Crystal record: PtPd3Bi8 (R-3)

The starting structure is a guess, made by putting other elements into another crystal's structure, and relaxing or resizing it with learned potentials.

How was it computed?
r2SCAN: meta-GGA DFT (our DFT code), gave the structure
HSE06: hybrid DFT (our DFT code), at the r2SCAN geometry
PBEsol: plane-wave DFT (our DFT code), relaxed for itself
PET-OMAD-S: machine-learned potential, relaxed for itself

Computing times, on virtual CPUs of a shared AMD EPYC server
Method | k-points | One run
r2SCAN (our DFT code) | 5×5×5 | 78 s on 1 CPU
r2SCAN (VASP) | 5×5×5 | not given
PBEsol (our DFT code) | 5×5×5 | 48 s on 1 CPU
MS-PBEl (VASP) | 5×5×5 | not given
r2SCAN+SOC (our DFT code) | 5×5×5 | 51 s on 4 CPUs
HSE06 (our DFT code) | 5×5×5 | 73 s on 8 CPUs
HISS (our DFT code) | 5×5×5 | 74 s on 8 CPUs
PET-OMAD-S | n/a | under 1 s on 1 CPU
One run is the wall time to compute the 12-atom cell from scratch, at fixed geometry with those k-points, plus any analysis of its bands, orbitals and charges, which differs between methods.

HSE06 tends to make a metal's bands too wide and its moments too large, so a GGA is often nearer to measurement. The density of states is a broadened average over interpolated bands, and can be 20% or more from the value at the Fermi level itself.

Where are the atoms?
The crystal is trigonal (R-3). Its primitive cell in extended XYZ format, in Å:
12
Lattice="0 5.5118 -3.9389 4.7734 -2.7559 -3.9389 -4.7734 -2.7559 -3.9389" pbc="T T T"
Pd 0 2.756 -1.969
Pd -2.387 -1.378 -1.969
Pd 2.387 -1.378 -1.969
Pt 0 0 -5.908
Bi 0 0 -10.281
Bi 0 0 -1.536
Bi -1.132 2.09 -4.439
Bi 1.132 -2.09 -7.377
Bi -1.244 -2.025 -4.439
Bi 1.244 2.025 -7.377
Bi 2.376 -0.065 -4.439
Bi -2.376 0.065 -7.377

What does the calculation predict?
Property | r2SCAN | HSE06 | PBEsol | PET-OMAD-S
Formation energy (eV/atom) | −0.207 | n/a | −0.222 | −0.230
Volume per atom (Å³) | 25.91 | n/a | 25.24 | 25.23
Bulk modulus (GPa) | n/a | n/a | 87 | 80
Density of states within 0.4 eV of E_F (states/eV per atom) | 0.43 | 0.37 | 0.46 | n/a
Highest phonon at Γ (cm⁻¹) | n/a | n/a | 161 | 159

It has no band gap in r2SCAN. It has none in HSE06 or HISS either.

What is known of its stability?
At 0 K, PBEsol finds no imaginary vibration at the zone centre.